Relaxed surfaces of Mg6Ni16As7 (Fm-3m)

Miller indices refer to the conventional cell with roughly a = 11.4 Å. A slab's termination, or an adsorbate's site, needn't be the most stable one. Unless it was free, the lattice is the bulk crystal's, which may come from another functional.

A (111) slab (28 As, 24 Mg and 64 Ni atoms), relaxed in RPBE with the first 70 atoms held:
116
Lattice="8.2492 0 0 0 14.2881 0 0 0 27.7909" pbc="T T F"
Ni 0 0 10.544
As 0 2.381 10.528
As 4.125 2.381 10.528
Ni 0 4.763 10.512
As 2.062 5.953 10.528
As 6.187 5.953 10.528
Ni 4.125 7.144 10.544
As 0 9.525 10.528
As 4.125 9.525 10.528
Ni 4.125 11.907 10.512
As 2.062 13.097 10.528
As 6.187 13.097 10.528
Ni 2.178 1.257 11.322
Ni 6.071 1.257 11.322
Ni 4.125 4.629 11.322
Ni 1.947 8.402 11.322
Ni 6.303 8.402 11.322
Ni 0 11.773 11.322
Mg 1.648 3.811 12.55
Mg 6.601 3.811 12.55
Mg 0 6.665 12.55
Mg 2.477 10.955 12.55
Mg 5.772 10.955 12.55
Mg 4.125 13.809 12.55
Ni 0 1.573 12.768
Ni 2.763 6.358 12.768
Ni 5.486 6.358 12.768
Ni 4.125 8.717 12.768
Ni 1.362 13.502 12.768
Ni 6.887 13.502 12.768
Ni 4.125 2.381 12.912
Ni 0 9.525 12.912
As 2.062 1.191 13.895
As 6.187 1.191 13.895
As 4.125 4.763 13.895
As 2.062 8.335 13.895
As 6.187 8.335 13.895
As 0 11.907 13.895
Ni 0 0 14.879
Ni 4.125 7.144 14.879
Ni 4.125 0.809 15.023
Ni 2.763 3.168 15.023
Ni 5.486 3.168 15.023
Ni 0 7.953 15.023
Ni 1.362 10.312 15.023
Ni 6.887 10.312 15.023
Mg 0 2.86 15.241
Mg 1.648 5.714 15.241
Mg 6.601 5.714 15.241
Mg 4.125 10.004 15.241
Mg 2.477 12.858 15.241
Mg 5.772 12.858 15.241
Ni 1.947 1.124 16.469
Ni 6.303 1.124 16.469
Ni 4.125 4.896 16.469
Ni 2.178 8.268 16.469
Ni 6.071 8.268 16.469
Ni 0 12.04 16.469
Ni 4.125 2.381 17.247
Ni 0 9.525 17.247
As 0 0 17.263
As 4.125 0 17.263
As 2.062 3.572 17.263
As 6.187 3.572 17.263
Ni 0 4.763 17.279
As 0 7.144 17.263
As 4.125 7.144 17.263
As 2.062 10.716 17.263
As 6.187 10.716 17.263
Ni 4.125 11.907 17.279
As 2.041 3.522 7.266
As 8.203 7.194 7.276
As 4.105 14.271 7.26
Ni 3.837 2.199 8.175
Ni 8.232 9.368 8.243
Ni 1.335 5.542 8.277
Ni 2.779 12.645 8.341
Ni 5.431 12.648 8.35
Mg 1.548 0.893 8.386
Mg 6.465 1.09 8.395
Ni 8.213 3.221 8.352
Mg 4.204 5.061 8.392
Ni 6.925 5.509 8.355
Mg 2.435 8.204 8.406
Mg 5.787 8.179 8.415
Ni 4.12 10.423 8.412
Mg 8.231 12.181 8.37
Ni 1.931 10.658 9.695
Ni 6.313 10.654 9.69
Ni 4.11 0.125 9.787
Ni 2.199 3.547 9.766
Ni 6.078 3.51 9.756
Ni 0.044 7.247 9.806
Ni 2.16 6.045 18.024
Ni 6.09 6.054 18.02
Ni 6.267 13.152 17.964
Ni 8.239 2.246 18.083
Ni 4.153 9.385 18.056
Ni 1.95 13.175 18.106
Mg 2.282 1.318 19.423
Mg 5.882 1.417 19.396
Ni 6.919 3.972 19.446
Mg 4.116 4.2 19.378
Mg 1.827 8.56 19.387
Mg 6.446 8.554 19.396
Ni 2.853 11.148 19.373
Ni 5.432 11.144 19.434
Mg 0.072 11.475 19.394
Ni 4.122 13.409 19.443
Ni 1.316 3.954 19.454
Ni 0.001 6.312 19.508
Ni 8.097 14.162 19.549
Ni 4.124 6.856 19.615
As 2.097 5.917 20.524
As 6.151 5.927 20.527
As 6.212 13.089 20.531

A (111) slab (28 As, 24 Mg and 64 Ni atoms), relaxed in RPBE with the first 81 atoms held:
116
Lattice="8.2492 0 0 0 14.2881 0 0 0 27.7909" pbc="T T F"
As 2.041 3.522 6.016
As 8.203 7.194 6.026
As 4.105 14.271 6.01
Ni 3.837 2.199 6.925
Ni 1.335 5.542 7.027
Ni 8.232 9.368 6.993
Mg 1.548 0.893 7.136
Mg 6.465 1.09 7.145
Ni 8.213 3.221 7.102
Mg 4.204 5.061 7.142
Ni 6.925 5.509 7.105
Mg 8.231 12.181 7.12
Ni 2.779 12.645 7.091
Ni 5.431 12.648 7.1
Mg 2.435 8.204 7.156
Mg 5.787 8.179 7.165
Ni 4.12 10.423 7.162
Ni 1.931 10.658 8.445
Ni 6.313 10.654 8.44
Ni 4.11 0.125 8.537
Ni 2.199 3.547 8.516
Ni 6.078 3.51 8.506
Ni 0.044 7.247 8.556
Ni 0 0 9.294
As 0 2.381 9.278
As 4.125 2.381 9.278
Ni 0 4.763 9.262
As 2.062 5.953 9.278
As 6.187 5.953 9.278
Ni 4.125 7.144 9.294
As 0 9.525 9.278
As 4.125 9.525 9.278
Ni 4.125 11.907 9.262
As 2.062 13.097 9.278
As 6.187 13.097 9.278
Ni 2.178 1.257 10.072
Ni 6.071 1.257 10.072
Ni 4.125 4.629 10.072
Ni 1.947 8.402 10.072
Ni 6.303 8.402 10.072
Ni 0 11.773 10.072
Mg 1.648 3.811 11.3
Mg 6.601 3.811 11.3
Mg 0 6.665 11.3
Mg 2.477 10.955 11.3
Mg 5.772 10.955 11.3
Mg 4.125 13.809 11.3
Ni 0 1.573 11.518
Ni 2.763 6.358 11.518
Ni 5.486 6.358 11.518
Ni 4.125 8.717 11.518
Ni 1.362 13.502 11.518
Ni 6.887 13.502 11.518
Ni 4.125 2.381 11.662
Ni 0 9.525 11.662
As 2.062 1.191 12.645
As 6.187 1.191 12.645
As 4.125 4.763 12.645
As 2.062 8.335 12.645
As 6.187 8.335 12.645
As 0 11.907 12.645
Ni 0 0 13.629
Ni 4.125 7.144 13.629
Ni 4.125 0.809 13.773
Ni 2.763 3.168 13.773
Ni 5.486 3.168 13.773
Ni 0 7.953 13.773
Ni 1.362 10.312 13.773
Ni 6.887 10.312 13.773
Mg 0 2.86 13.991
Mg 1.648 5.714 13.991
Mg 6.601 5.714 13.991
Mg 4.125 10.004 13.991
Mg 2.477 12.858 13.991
Mg 5.772 12.858 13.991
Ni 1.947 1.124 15.219
Ni 6.303 1.124 15.219
Ni 4.125 4.896 15.219
Ni 2.178 8.268 15.219
Ni 6.071 8.268 15.219
Ni 0 12.04 15.219
As 0.006 0.004 15.982
As 4.095 0.037 16.049
As 2.056 3.535 16.039
As 6.193 3.549 16.021
As 4.121 7.15 16.018
As 0.002 7.162 16.04
As 2.047 10.714 16.012
As 6.206 10.694 16.027
Ni 4.119 11.922 15.991
Ni 4.127 2.392 16.068
Ni 0.004 4.764 16.057
Ni 0.007 9.518 16.124
Ni 6.261 13.157 16.706
Ni 8.238 2.239 16.849
Ni 2.165 6.034 16.781
Ni 6.087 6.052 16.776
Ni 4.155 9.393 16.8
Ni 1.945 13.181 16.861
Mg 4.116 4.207 18.144
Mg 1.847 8.56 18.15
Ni 2.862 11.156 18.11
Mg 2.27 1.313 18.201
Mg 5.881 1.419 18.161
Ni 1.312 3.953 18.224
Ni 6.918 3.973 18.205
Mg 6.428 8.551 18.161
Ni 5.423 11.153 18.176
Mg 0.078 11.493 18.158
Ni 4.119 13.404 18.2
Ni 0.001 6.305 18.269
Ni 8.094 14.173 18.274
Ni 4.124 6.86 18.37
As 2.1 5.921 19.283
As 6.149 5.927 19.286
As 6.219 13.094 19.273

A (111) slab with H added as an adsorbate (28 As, 1 H, 24 Mg and 64 Ni atoms), relaxed in RPBE with the first 81 atoms held:
117
Lattice="8.2492 0 0 0 14.2881 0 0 0 27.7909" pbc="T T F"
As 2.097 5.917 6.017
As 6.151 5.927 6.014
As 6.212 13.089 6.01
Ni 4.124 6.856 6.926
Ni 0.001 6.312 7.033
Ni 8.097 14.162 6.992
Mg 2.282 1.318 7.118
Mg 5.882 1.417 7.145
Ni 1.316 3.954 7.087
Ni 6.919 3.972 7.095
Mg 6.446 8.554 7.145
Ni 5.432 11.144 7.107
Mg 0.072 11.475 7.147
Ni 4.122 13.409 7.098
Mg 4.116 4.2 7.163
Mg 1.827 8.56 7.154
Ni 2.853 11.148 7.168
Ni 1.95 13.175 8.435
Ni 8.239 2.246 8.458
Ni 2.16 6.045 8.517
Ni 6.09 6.054 8.521
Ni 4.153 9.385 8.485
Ni 6.267 13.152 8.577
As 0 0 9.278
As 4.125 0 9.278
Ni 4.125 2.381 9.294
As 2.062 3.572 9.278
As 6.187 3.572 9.278
Ni 0 4.763 9.262
As 0 7.144 9.278
As 4.125 7.144 9.278
Ni 0 9.525 9.294
As 2.062 10.716 9.278
As 6.187 10.716 9.278
Ni 4.125 11.907 9.262
Ni 1.947 1.124 10.072
Ni 6.303 1.124 10.072
Ni 4.125 4.896 10.072
Ni 2.178 8.268 10.072
Ni 6.071 8.268 10.072
Ni 0 12.04 10.072
Mg 0 2.86 11.3
Mg 1.648 5.714 11.3
Mg 6.601 5.714 11.3
Mg 4.125 10.004 11.3
Mg 2.477 12.858 11.3
Mg 5.772 12.858 11.3
Ni 4.125 0.809 11.518
Ni 2.763 3.168 11.518
Ni 5.486 3.168 11.518
Ni 0 7.953 11.518
Ni 1.362 10.312 11.518
Ni 6.887 10.312 11.518
Ni 0 0 11.662
Ni 4.125 7.144 11.662
As 2.062 1.191 12.645
As 6.187 1.191 12.645
As 4.125 4.763 12.645
As 2.062 8.335 12.645
As 6.187 8.335 12.645
As 0 11.907 12.645
Ni 4.125 2.381 13.629
Ni 0 9.525 13.629
Ni 0 1.573 13.773
Ni 2.763 6.358 13.773
Ni 5.486 6.358 13.773
Ni 4.125 8.717 13.773
Ni 1.362 13.502 13.773
Ni 6.887 13.502 13.773
Mg 1.648 3.811 13.991
Mg 6.601 3.811 13.991
Mg 0 6.665 13.991
Mg 2.477 10.955 13.991
Mg 5.772 10.955 13.991
Mg 4.125 13.809 13.991
Ni 2.178 1.257 15.219
Ni 6.071 1.257 15.219
Ni 4.125 4.629 15.219
Ni 1.947 8.402 15.219
Ni 6.303 8.402 15.219
Ni 0 11.773 15.219
As 4.135 2.393 16.016
As 8.246 2.375 16.017
Ni 0.021 4.758 16.006
As 2.089 5.962 16.04
As 6.183 5.96 16.025
As 4.12 9.516 16.008
As 8.247 9.521 15.978
Ni 4.116 11.923 16.014
As 2.014 13.081 16.032
As 6.211 13.085 16.04
Ni 8.236 0.009 16.083
Ni 4.13 7.142 16.097
Ni 0.023 7.236 16.736
Ni 4.102 0.124 16.753
Ni 2.182 3.525 16.783
Ni 1.921 10.658 16.844
Ni 6.313 10.654 16.847
Ni 6.059 3.502 16.866
Mg 6.468 1.034 18.138
Mg 4.156 5.1 18.14
Mg 2.426 8.214 18.15
Mg 5.791 8.197 18.141
Ni 4.112 10.428 18.114
Mg 1.54 0.885 18.181
Ni 8.205 3.227 18.228
Ni 6.924 5.501 18.221
Mg 8.225 12.162 18.196
Ni 2.775 12.643 18.203
Ni 5.422 12.638 18.198
Ni 1.335 5.545 18.272
Ni 8.233 9.374 18.268
Ni 3.808 2.175 18.354
H 6.593 3.821 18.488
As 2.045 3.518 19.286
As 8.199 7.21 19.265
As 4.103 14.265 19.288

A (111) slab with H added as an adsorbate (28 As, 1 H, 24 Mg and 64 Ni atoms), relaxed in RPBE with the first 81 atoms held:
117
Lattice="8.2492 0 0 0 14.2881 0 0 0 27.7909" pbc="T T F"
As 2.041 3.522 6.016
As 8.203 7.194 6.026
As 4.105 14.271 6.01
Ni 3.837 2.199 6.925
Ni 1.335 5.542 7.027
Ni 8.232 9.368 6.993
Mg 1.548 0.893 7.136
Mg 6.465 1.09 7.145
Ni 8.213 3.221 7.102
Mg 4.204 5.061 7.142
Ni 6.925 5.509 7.105
Mg 8.231 12.181 7.12
Ni 2.779 12.645 7.091
Ni 5.431 12.648 7.1
Mg 2.435 8.204 7.156
Mg 5.787 8.179 7.165
Ni 4.12 10.423 7.162
Ni 1.931 10.658 8.445
Ni 6.313 10.654 8.44
Ni 4.11 0.125 8.537
Ni 2.199 3.547 8.516
Ni 6.078 3.51 8.506
Ni 0.044 7.247 8.556
Ni 0 0 9.294
As 0 2.381 9.278
As 4.125 2.381 9.278
Ni 0 4.763 9.262
As 2.062 5.953 9.278
As 6.187 5.953 9.278
Ni 4.125 7.144 9.294
As 0 9.525 9.278
As 4.125 9.525 9.278
Ni 4.125 11.907 9.262
As 2.062 13.097 9.278
As 6.187 13.097 9.278
Ni 2.178 1.257 10.072
Ni 6.071 1.257 10.072
Ni 4.125 4.629 10.072
Ni 1.947 8.402 10.072
Ni 6.303 8.402 10.072
Ni 0 11.773 10.072
Mg 1.648 3.811 11.3
Mg 6.601 3.811 11.3
Mg 0 6.665 11.3
Mg 2.477 10.955 11.3
Mg 5.772 10.955 11.3
Mg 4.125 13.809 11.3
Ni 0 1.573 11.518
Ni 2.763 6.358 11.518
Ni 5.486 6.358 11.518
Ni 4.125 8.717 11.518
Ni 1.362 13.502 11.518
Ni 6.887 13.502 11.518
Ni 4.125 2.381 11.662
Ni 0 9.525 11.662
As 2.062 1.191 12.645
As 6.187 1.191 12.645
As 4.125 4.763 12.645
As 2.062 8.335 12.645
As 6.187 8.335 12.645
As 0 11.907 12.645
Ni 0 0 13.629
Ni 4.125 7.144 13.629
Ni 4.125 0.809 13.773
Ni 2.763 3.168 13.773
Ni 5.486 3.168 13.773
Ni 0 7.953 13.773
Ni 1.362 10.312 13.773
Ni 6.887 10.312 13.773
Mg 0 2.86 13.991
Mg 1.648 5.714 13.991
Mg 6.601 5.714 13.991
Mg 4.125 10.004 13.991
Mg 2.477 12.858 13.991
Mg 5.772 12.858 13.991
Ni 1.947 1.124 15.219
Ni 6.303 1.124 15.219
Ni 4.125 4.896 15.219
Ni 2.178 8.268 15.219
Ni 6.071 8.268 15.219
Ni 0 12.04 15.219
As 0.005 0.004 15.975
As 4.097 0.021 16.037
As 2.063 3.548 16.037
As 6.188 3.561 16.013
Ni 0.006 4.761 16.033
As 4.122 7.148 16.015
As 0.002 7.161 16.037
As 2.045 10.71 16.012
As 6.203 10.69 16.026
Ni 4.115 11.914 15.99
Ni 4.128 2.383 16.07
Ni 0.005 9.516 16.118
Ni 6.256 13.149 16.704
Ni 2.169 6.013 16.775
Ni 6.083 6.026 16.771
Ni 4.154 9.389 16.797
Ni 8.245 2.202 16.922
Ni 1.941 13.174 16.871
Mg 5.852 1.382 18.137
Mg 4.116 4.207 18.143
Mg 1.844 8.553 18.146
Ni 2.86 11.144 18.112
Mg 2.325 1.294 18.175
Ni 6.927 3.968 18.226
Mg 6.429 8.542 18.156
Ni 5.42 11.14 18.177
Mg 0.074 11.452 18.165
Ni 4.118 13.394 18.197
Ni 1.303 3.955 18.251
Ni 0.001 6.31 18.264
Ni 8.102 14.096 18.262
Ni 4.125 6.862 18.363
H 8.223 2.856 18.512
As 2.105 5.926 19.28
As 6.145 5.929 19.283
As 6.212 13.076 19.279

A (111) slab with H added as an adsorbate (28 As, 1 H, 24 Mg and 64 Ni atoms), relaxed in RPBE with the first 81 atoms held:
117
Lattice="8.2492 0 0 0 14.2881 0 0 0 27.7909" pbc="T T F"
As 2.041 3.522 6.016
As 8.203 7.194 6.026
As 4.105 14.271 6.01
Ni 3.837 2.199 6.925
Ni 1.335 5.542 7.027
Ni 8.232 9.368 6.993
Mg 1.548 0.893 7.136
Mg 6.465 1.09 7.145
Ni 8.213 3.221 7.102
Mg 4.204 5.061 7.142
Ni 6.925 5.509 7.105
Mg 8.231 12.181 7.12
Ni 2.779 12.645 7.091
Ni 5.431 12.648 7.1
Mg 2.435 8.204 7.156
Mg 5.787 8.179 7.165
Ni 4.12 10.423 7.162
Ni 1.931 10.658 8.445
Ni 6.313 10.654 8.44
Ni 4.11 0.125 8.537
Ni 2.199 3.547 8.516
Ni 6.078 3.51 8.506
Ni 0.044 7.247 8.556
Ni 0 0 9.294
As 0 2.381 9.278
As 4.125 2.381 9.278
Ni 0 4.763 9.262
As 2.062 5.953 9.278
As 6.187 5.953 9.278
Ni 4.125 7.144 9.294
As 0 9.525 9.278
As 4.125 9.525 9.278
Ni 4.125 11.907 9.262
As 2.062 13.097 9.278
As 6.187 13.097 9.278
Ni 2.178 1.257 10.072
Ni 6.071 1.257 10.072
Ni 4.125 4.629 10.072
Ni 1.947 8.402 10.072
Ni 6.303 8.402 10.072
Ni 0 11.773 10.072
Mg 1.648 3.811 11.3
Mg 6.601 3.811 11.3
Mg 0 6.665 11.3
Mg 2.477 10.955 11.3
Mg 5.772 10.955 11.3
Mg 4.125 13.809 11.3
Ni 0 1.573 11.518
Ni 2.763 6.358 11.518
Ni 5.486 6.358 11.518
Ni 4.125 8.717 11.518
Ni 1.362 13.502 11.518
Ni 6.887 13.502 11.518
Ni 4.125 2.381 11.662
Ni 0 9.525 11.662
As 2.062 1.191 12.645
As 6.187 1.191 12.645
As 4.125 4.763 12.645
As 2.062 8.335 12.645
As 6.187 8.335 12.645
As 0 11.907 12.645
Ni 0 0 13.629
Ni 4.125 7.144 13.629
Ni 4.125 0.809 13.773
Ni 2.763 3.168 13.773
Ni 5.486 3.168 13.773
Ni 0 7.953 13.773
Ni 1.362 10.312 13.773
Ni 6.887 10.312 13.773
Mg 0 2.86 13.991
Mg 1.648 5.714 13.991
Mg 6.601 5.714 13.991
Mg 4.125 10.004 13.991
Mg 2.477 12.858 13.991
Mg 5.772 12.858 13.991
Ni 1.947 1.124 15.219
Ni 6.303 1.124 15.219
Ni 4.125 4.896 15.219
Ni 2.178 8.268 15.219
Ni 6.071 8.268 15.219
Ni 0 12.04 15.219
As 0.005 0.007 15.981
As 4.096 0.029 16.046
As 2.056 3.533 16.04
As 6.194 3.55 16.022
As 4.122 7.145 16.015
As 8.248 7.167 16.042
As 2.038 10.709 15.999
As 6.202 10.7 16.024
Ni 4.129 2.388 16.071
Ni 0.008 4.769 16.056
Ni 8.245 9.519 16.098
Ni 4.084 11.898 16.063
Ni 6.265 13.154 16.7
Ni 6.089 6.045 16.774
Ni 2.158 6.052 16.786
Ni 4.17 9.39 16.759
Ni 1.95 13.196 16.837
Ni 8.242 2.244 16.852
Mg 4.116 4.201 18.144
Mg 2.27 1.317 18.193
Mg 5.88 1.419 18.163
Ni 1.311 3.97 18.222
Ni 6.923 3.976 18.205
Mg 6.424 8.543 18.15
Mg 1.871 8.579 18.179
Ni 2.813 11.118 18.169
Ni 5.454 11.139 18.176
Mg 0.117 11.494 18.19
Ni 4.134 13.401 18.196
Ni 0.002 6.33 18.274
Ni 8.089 14.178 18.269
Ni 4.125 6.842 18.364
H 1.749 10.466 19.149
As 2.099 5.935 19.289
As 6.151 5.929 19.286
As 6.231 13.082 19.275

A (111) slab with CH3 added as an adsorbate (28 As, 1 C, 3 H, 24 Mg and 64 Ni atoms), relaxed in RPBE with the first 81 atoms held:
120
Lattice="8.2492 0 0 0 14.2881 0 0 0 27.7909" pbc="T T F"
As 2.041 3.522 6.016
As 8.203 7.194 6.026
As 4.105 14.271 6.01
Ni 3.837 2.199 6.925
Ni 1.335 5.542 7.027
Ni 8.232 9.368 6.993
Mg 1.548 0.893 7.136
Mg 6.465 1.09 7.145
Ni 8.213 3.221 7.102
Mg 4.204 5.061 7.142
Ni 6.925 5.509 7.105
Mg 8.231 12.181 7.12
Ni 2.779 12.645 7.091
Ni 5.431 12.648 7.1
Mg 2.435 8.204 7.156
Mg 5.787 8.179 7.165
Ni 4.12 10.423 7.162
Ni 1.931 10.658 8.445
Ni 6.313 10.654 8.44
Ni 4.11 0.125 8.537
Ni 2.199 3.547 8.516
Ni 6.078 3.51 8.506
Ni 0.044 7.247 8.556
Ni 0 0 9.294
As 0 2.381 9.278
As 4.125 2.381 9.278
Ni 0 4.763 9.262
As 2.062 5.953 9.278
As 6.187 5.953 9.278
Ni 4.125 7.144 9.294
As 0 9.525 9.278
As 4.125 9.525 9.278
Ni 4.125 11.907 9.262
As 2.062 13.097 9.278
As 6.187 13.097 9.278
Ni 2.178 1.257 10.072
Ni 6.071 1.257 10.072
Ni 4.125 4.629 10.072
Ni 1.947 8.402 10.072
Ni 6.303 8.402 10.072
Ni 0 11.773 10.072
Mg 1.648 3.811 11.3
Mg 6.601 3.811 11.3
Mg 0 6.665 11.3
Mg 2.477 10.955 11.3
Mg 5.772 10.955 11.3
Mg 4.125 13.809 11.3
Ni 0 1.573 11.518
Ni 2.763 6.358 11.518
Ni 5.486 6.358 11.518
Ni 4.125 8.717 11.518
Ni 1.362 13.502 11.518
Ni 6.887 13.502 11.518
Ni 4.125 2.381 11.662
Ni 0 9.525 11.662
As 2.062 1.191 12.645
As 6.187 1.191 12.645
As 4.125 4.763 12.645
As 2.062 8.335 12.645
As 6.187 8.335 12.645
As 0 11.907 12.645
Ni 0 0 13.629
Ni 4.125 7.144 13.629
Ni 4.125 0.809 13.773
Ni 2.763 3.168 13.773
Ni 5.486 3.168 13.773
Ni 0 7.953 13.773
Ni 1.362 10.312 13.773
Ni 6.887 10.312 13.773
Mg 0 2.86 13.991
Mg 1.648 5.714 13.991
Mg 6.601 5.714 13.991
Mg 4.125 10.004 13.991
Mg 2.477 12.858 13.991
Mg 5.772 12.858 13.991
Ni 1.947 1.124 15.219
Ni 6.303 1.124 15.219
Ni 4.125 4.896 15.219
Ni 2.178 8.268 15.219
Ni 6.071 8.268 15.219
Ni 0 12.04 15.219
As 0.008 0.008 15.98
As 4.095 0.028 16.043
As 2.057 3.533 16.04
As 6.193 3.549 16.022
As 4.122 7.145 16.015
As 8.243 7.163 16.037
As 2.032 10.707 16.008
As 6.196 10.697 16.016
Ni 4.129 2.387 16.068
Ni 0.008 4.765 16.055
Ni 8.245 9.517 16.132
Ni 4.074 11.892 16.085
Ni 6.268 13.155 16.694
Ni 6.088 6.039 16.771
Ni 2.156 6.05 16.783
Ni 4.163 9.388 16.756
Ni 1.948 13.197 16.84
Ni 8.242 2.244 16.855
Mg 4.114 4.195 18.146
Mg 6.417 8.538 18.141
Mg 2.271 1.317 18.194
Mg 5.874 1.418 18.162
Ni 1.31 3.971 18.224
Ni 6.923 3.974 18.207
Mg 1.853 8.576 18.151
Ni 2.775 11.092 18.195
Ni 5.468 11.141 18.168
Mg 0.103 11.495 18.161
Ni 4.147 13.41 18.191
Ni 0 6.332 18.272
Ni 8.081 14.187 18.267
Ni 4.122 6.831 18.36
As 2.098 5.938 19.288
As 6.149 5.929 19.284
As 6.239 13.081 19.283
C 1.855 10.512 19.915
H 1.813 9.47 20.297
H 0.916 10.963 20.299
H 2.657 10.989 20.506

A (111) slab with CH3 added as an adsorbate (28 As, 1 C, 3 H, 24 Mg and 64 Ni atoms), relaxed in RPBE with the first 81 atoms held:
120
Lattice="8.2492 0 0 0 14.2881 0 0 0 27.7909" pbc="T T F"
As 2.097 5.917 6.017
As 6.151 5.927 6.014
As 6.212 13.089 6.01
Ni 4.124 6.856 6.926
Ni 0.001 6.312 7.033
Ni 8.097 14.162 6.992
Mg 2.282 1.318 7.118
Mg 5.882 1.417 7.145
Ni 1.316 3.954 7.087
Ni 6.919 3.972 7.095
Mg 6.446 8.554 7.145
Ni 5.432 11.144 7.107
Mg 0.072 11.475 7.147
Ni 4.122 13.409 7.098
Mg 4.116 4.2 7.163
Mg 1.827 8.56 7.154
Ni 2.853 11.148 7.168
Ni 1.95 13.175 8.435
Ni 8.239 2.246 8.458
Ni 2.16 6.045 8.517
Ni 6.09 6.054 8.521
Ni 4.153 9.385 8.485
Ni 6.267 13.152 8.577
As 0 0 9.278
As 4.125 0 9.278
Ni 4.125 2.381 9.294
As 2.062 3.572 9.278
As 6.187 3.572 9.278
Ni 0 4.763 9.262
As 0 7.144 9.278
As 4.125 7.144 9.278
Ni 0 9.525 9.294
As 2.062 10.716 9.278
As 6.187 10.716 9.278
Ni 4.125 11.907 9.262
Ni 1.947 1.124 10.072
Ni 6.303 1.124 10.072
Ni 4.125 4.896 10.072
Ni 2.178 8.268 10.072
Ni 6.071 8.268 10.072
Ni 0 12.04 10.072
Mg 0 2.86 11.3
Mg 1.648 5.714 11.3
Mg 6.601 5.714 11.3
Mg 4.125 10.004 11.3
Mg 2.477 12.858 11.3
Mg 5.772 12.858 11.3
Ni 4.125 0.809 11.518
Ni 2.763 3.168 11.518
Ni 5.486 3.168 11.518
Ni 0 7.953 11.518
Ni 1.362 10.312 11.518
Ni 6.887 10.312 11.518
Ni 0 0 11.662
Ni 4.125 7.144 11.662
As 2.062 1.191 12.645
As 6.187 1.191 12.645
As 4.125 4.763 12.645
As 2.062 8.335 12.645
As 6.187 8.335 12.645
As 0 11.907 12.645
Ni 4.125 2.381 13.629
Ni 0 9.525 13.629
Ni 0 1.573 13.773
Ni 2.763 6.358 13.773
Ni 5.486 6.358 13.773
Ni 4.125 8.717 13.773
Ni 1.362 13.502 13.773
Ni 6.887 13.502 13.773
Mg 1.648 3.811 13.991
Mg 6.601 3.811 13.991
Mg 0 6.665 13.991
Mg 2.477 10.955 13.991
Mg 5.772 10.955 13.991
Mg 4.125 13.809 13.991
Ni 2.178 1.257 15.219
Ni 6.071 1.257 15.219
Ni 4.125 4.629 15.219
Ni 1.947 8.402 15.219
Ni 6.303 8.402 15.219
Ni 0 11.773 15.219
As 4.139 2.395 16.034
As 8.237 2.373 16.023
Ni 0.027 4.766 16.034
As 2.105 5.95 16.044
As 6.174 5.947 16.029
As 4.123 9.503 16.002
As 8.245 9.525 15.966
As 2.024 13.083 16.024
As 6.204 13.095 16.04
Ni 8.239 0.009 16.085
Ni 4.133 7.137 16.12
Ni 4.116 11.868 16.103
Ni 0.055 7.247 16.729
Ni 4.099 0.133 16.751
Ni 2.203 3.54 16.789
Ni 6.094 3.525 16.784
Ni 1.91 10.665 16.82
Ni 6.321 10.663 16.819
Mg 5.781 8.209 18.145
Mg 1.546 0.9 18.176
Mg 6.451 1.105 18.157
Ni 8.215 3.241 18.195
Mg 4.214 5.035 18.162
Ni 6.932 5.535 18.195
Mg 2.449 8.229 18.158
Ni 8.233 9.373 18.247
Ni 4.113 10.318 18.203
Mg 8.222 12.177 18.176
Ni 2.765 12.667 18.19
Ni 5.427 12.662 18.189
Ni 1.35 5.565 18.281
Ni 3.826 2.19 18.386
As 2.041 3.53 19.286
As 8.21 7.232 19.264
As 4.103 14.269 19.296
C 4.094 9.207 19.915
H 4.958 8.623 20.297
H 3.215 8.651 20.306
H 4.108 10.143 20.503
